Relaxed surfaces of KScC2O6 (R-3c)

Miller indices refer to the conventional cell with roughly a = 5.0 Å, c = 35.0 Å. A slab's termination, or an adsorbate's site, needn't be the most stable one. Unless it was free, the lattice is the bulk crystal's, which may come from another functional.

A (0001) slab (8 C, 4 K, 24 O and 4 Sc atoms), relaxed in r2SCAN:
40
Lattice="5.0321 0 0 0 8.7158 0 0 0 27.2511" pbc="T T F"
K 5.007 0.069 8.231
O 2.333 0.176 9.307
O 1.209 6.196 9.344
O 4.087 6.687 9.403
C 2.525 1.44 9.53
C 5.026 5.807 9.486
O 3.723 1.862 9.636
O 1.53 2.23 9.555
O 4.737 4.587 9.659
Sc 2.491 7.199 10.618
Sc 0.03 2.944 10.813
O 0.827 7.773 11.749
O 3.728 8.403 11.823
C 4.975 8.701 11.836
O 2.824 5.623 11.924
O 0.309 1.206 11.977
C 2.571 4.368 12.002
O 3.53 3.528 12.11
O 1.358 3.961 12.05
K 2.525 1.453 13.626
K 0.014 5.811 13.626
O 3.53 8.094 15.142
C 2.571 7.253 15.249
O 1.358 7.66 15.201
O 0.309 1.699 15.274
O 2.824 5.998 15.327
C 4.975 2.92 15.415
O 3.728 3.218 15.428
O 0.827 3.848 15.502
Sc 0.03 8.677 16.438
Sc 2.491 4.422 16.633
O 3.723 1.044 17.615
O 4.737 7.034 17.593
O 1.53 0.675 17.696
C 2.525 1.466 17.721
O 4.087 4.934 17.848
C 5.026 5.814 17.765
O 2.333 2.729 17.944
O 1.209 5.425 17.907
K 5.007 2.836 19.02

A (0001) slab (4 C, 2 K, 12 O and 2 Sc atoms), relaxed in r2SCAN with the first 6 atoms held:
20
Lattice="5.0321 0 0 -2.516 4.3579 0 0 0 25.5414" pbc="T T F"
Sc 0 2.905 10.703
C 0 0 11.895
O 0.345 1.235 11.916
O -1.619 3.442 11.916
O 1.274 4.039 11.916
K 2.516 1.453 13.626
K 0 0 8.144
O 2.369 0.18 9.342
O 3.691 1.962 9.342
O 1.488 2.216 9.342
C 2.516 1.453 9.385
O 0.205 1.639 14.949
O -1.199 3.361 14.949
O 0.994 3.715 14.949
C 0 2.905 14.988
Sc 0 0 16.328
O 1.648 0.521 17.385
O 3.757 1.167 17.385
C 2.516 1.453 17.388
O 2.143 2.67 17.385

A (10-14) slab (12 C, 6 K, 36 O and 6 Sc atoms), relaxed in r2SCAN:
60
Lattice="5.0321 0 0 0 13.0555 0 0 0 27.0278" pbc="T T F"
O 1.067 4.438 8.264
O 3.965 10.966 8.264
O 4.061 3.474 8.398
O 0.971 10.001 8.398
C 4.835 4.503 8.45
C 0.197 11.031 8.45
O 4.254 5.609 8.782
O 0.778 12.137 8.782
Sc 2.622 4.527 9.625
Sc 2.41 11.055 9.625
K 5.011 1.363 9.686
K 0.021 7.89 9.686
O 2.125 6.333 10.532
O 2.907 12.861 10.532
O 1.134 3.59 10.882
O 3.898 10.118 10.882
O 3.964 3.891 11.172
O 1.069 10.419 11.172
C 2.54 0.339 11.647
C 0.145 4.064 11.555
C 2.492 6.866 11.647
C 4.887 10.592 11.555
O 1.298 0.437 11.93
O 3.734 6.964 11.93
O 3.43 0.821 12.435
O 1.603 7.349 12.435
O 0.378 4.668 12.666
O 4.654 11.195 12.666
Sc 0 0 13.514
K 2.627 3.264 13.514
Sc 0 6.528 13.514
K 2.405 9.792 13.514
O 0.378 1.86 14.362
O 4.654 8.388 14.362
O 3.43 5.707 14.593
O 1.603 12.234 14.593
O 1.298 6.091 15.098
O 3.734 12.619 15.098
C 2.54 6.189 15.381
C 2.492 12.717 15.381
C 0.145 2.464 15.473
C 4.887 8.991 15.473
O 3.964 2.636 15.856
O 1.069 9.164 15.856
O 1.134 2.938 16.145
O 3.898 9.466 16.145
O 2.125 0.195 16.496
O 2.907 6.722 16.496
K 5.011 5.165 17.342
K 0.021 11.693 17.342
Sc 2.622 2.001 17.403
Sc 2.41 8.529 17.403
O 4.254 0.918 18.245
O 0.778 7.446 18.245
C 4.835 2.025 18.577
O 4.061 3.054 18.63
C 0.197 8.552 18.577
O 0.971 9.582 18.63
O 1.067 2.09 18.764
O 3.965 8.618 18.764

A (01-18) slab (16 C, 8 K, 48 O and 8 Sc atoms), relaxed in r2SCAN:
80
Lattice="5.0321 0 0 0 16.4843 0 0 0 26.9345" pbc="T T F"
O 4.893 6.27 8.072
O 0.139 14.513 8.072
O 1.001 2.031 8.368
O 4.031 10.273 8.368
C 0.079 5.216 8.681
K 2.467 7.352 8.717
C 4.953 13.458 8.681
K 2.565 15.594 8.717
O 3.864 1.641 8.752
O 1.168 9.883 8.752
C 0.075 1.441 9.024
O 1.301 4.825 8.954
C 4.957 9.683 9.024
O 3.731 13.068 8.954
Sc 2.551 3.231 9.074
O 4.145 4.455 9.141
Sc 2.481 11.473 9.074
O 0.888 12.697 9.141
O 0.391 0.604 9.947
O 4.641 8.846 9.947
O 2.216 2.947 11.038
O 2.816 11.189 11.038
O 1.595 7.182 11.422
O 3.437 15.424 11.422
K 5.03 4.347 11.847
O 3.732 6.75 11.847
K 0.002 12.589 11.847
O 1.3 14.992 11.847
Sc 0.031 0.149 11.929
C 2.57 2.018 11.871
Sc 5.001 8.392 11.929
C 2.462 10.26 11.871
O 3.812 1.832 12.093
C 2.488 6.552 12.096
O 1.22 10.074 12.093
C 2.545 14.794 12.096
O 1.676 1.352 12.487
O 3.356 9.594 12.487
O 2.143 5.682 12.97
O 2.889 13.925 12.97
O 0.373 8.027 13.965
O 4.659 16.269 13.965
O 4.193 4.115 14.448
O 0.84 12.357 14.448
O 1.296 3.635 14.841
C 0.029 7.157 14.839
O 3.736 11.877 14.841
C 5.004 15.4 14.839
Sc 2.547 5.318 15.006
Sc 2.485 13.56 15.006
K 2.514 1.12 15.088
C 0.054 3.449 15.063
O 3.816 6.959 15.087
K 2.518 9.362 15.088
C 4.978 11.692 15.063
O 1.216 15.201 15.087
O 0.921 6.527 15.513
O 4.111 14.77 15.513
O 4.732 2.52 15.896
O 0.3 10.762 15.896
O 2.907 4.863 16.987
O 2.125 13.105 16.987
O 1.628 1.012 17.793
O 3.404 9.254 17.793
Sc 0.035 2.236 17.861
C 2.591 4.026 17.911
Sc 4.997 10.478 17.861
C 2.441 12.268 17.911
O 3.817 0.642 17.981
O 1.215 8.884 17.981
O 1.348 3.826 18.183
K 0.049 6.357 18.218
O 3.684 12.068 18.183
K 4.983 14.599 18.218
C 2.595 0.251 18.254
C 2.437 8.493 18.254
O 3.517 3.436 18.567
O 1.515 11.678 18.567
O 2.655 7.439 18.863
O 2.377 15.681 18.863

A (0 1 -1 11) slab (16 C, 8 K, 48 O and 8 Sc atoms), relaxed in r2SCAN with the first 31 atoms held:
80
Lattice="5.0321 0 0 2.516 19.7993 0 0 0 25.8909" pbc="T T F"
Sc 5.032 11.462 11.016
C 2.516 13.338 11.12
O 6.306 13.093 11.325
O 2.171 8.577 11.624
O 3.413 18.454 11.64
O 4.687 2.689 11.694
O 3.413 12.611 11.678
K 5.032 15.533 11.659
O 6.306 17.972 11.992
C 2.516 17.727 12.198
Sc 5.032 19.603 12.302
C 5.032 1.68 12.407
O 1.242 1.435 12.612
K 2.516 3.874 12.945
O 4.135 6.796 12.927
O 2.861 16.718 12.91
O 4.135 0.953 12.964
O 5.377 10.831 12.981
O 1.242 6.314 13.279
C 5.032 6.069 13.484
Sc 2.516 7.945 13.589
C 5.032 9.821 13.693
O 3.79 9.576 13.898
O 4.687 5.059 14.197
K 2.516 12.016 14.232
O 5.929 14.937 14.213
O 5.929 9.094 14.251
O 4.687 18.972 14.267
O 3.79 14.455 14.566
C 5.032 14.21 14.771
Sc 2.516 16.086 14.875
O 3.938 13.729 7.744
O 6.162 13.503 7.892
K 2.484 11.207 8.091
O 5.234 18.113 8.085
C 4.97 13.145 8.213
O 3.703 16.562 8.522
C 4.95 16.98 8.468
Sc 2.451 15.018 8.558
O 5.856 16.12 8.888
O 3.573 2.121 8.976
O 4.824 12.102 8.969
K 2.58 19.137 9.075
O 1.381 1.804 9.274
O 2.386 6.481 9.282
C 2.606 1.491 9.538
C 2.578 5.333 9.718
Sc 5.07 3.282 9.826
O 3.789 4.862 9.867
O 1.592 4.558 10.102
O 2.853 0.515 10.325
O 1.552 10.264 10.318
K 5.027 7.241 10.394
O 2.859 14.354 10.402
O 3.709 9.857 10.622
C 2.482 9.56 10.889
C 5.052 17.939 14.954
O 6.307 17.733 15.12
O 5.378 13.145 15.398
O 2.908 7.232 15.468
O 4.173 17.19 15.476
O 1.741 3.391 15.682
K 5.002 0.303 15.775
O 3.9 2.91 16.003
C 2.646 2.526 16.099
Sc 5.131 4.508 16.095
C 2.63 6.3 16.312
O 2.351 1.401 16.51
O 1.399 6.052 16.59
O 2.166 15.305 16.73
O 3.582 5.663 16.879
O 3.461 11.315 16.943
K 5.087 8.56 17.054
O 6.288 10.994 17.102
C 2.466 10.543 17.306
Sc 5.019 12.604 17.317
C 2.461 14.347 17.526
O 2.65 9.403 17.772
O 3.691 14.062 17.76
O 6.563 13.673 18.096
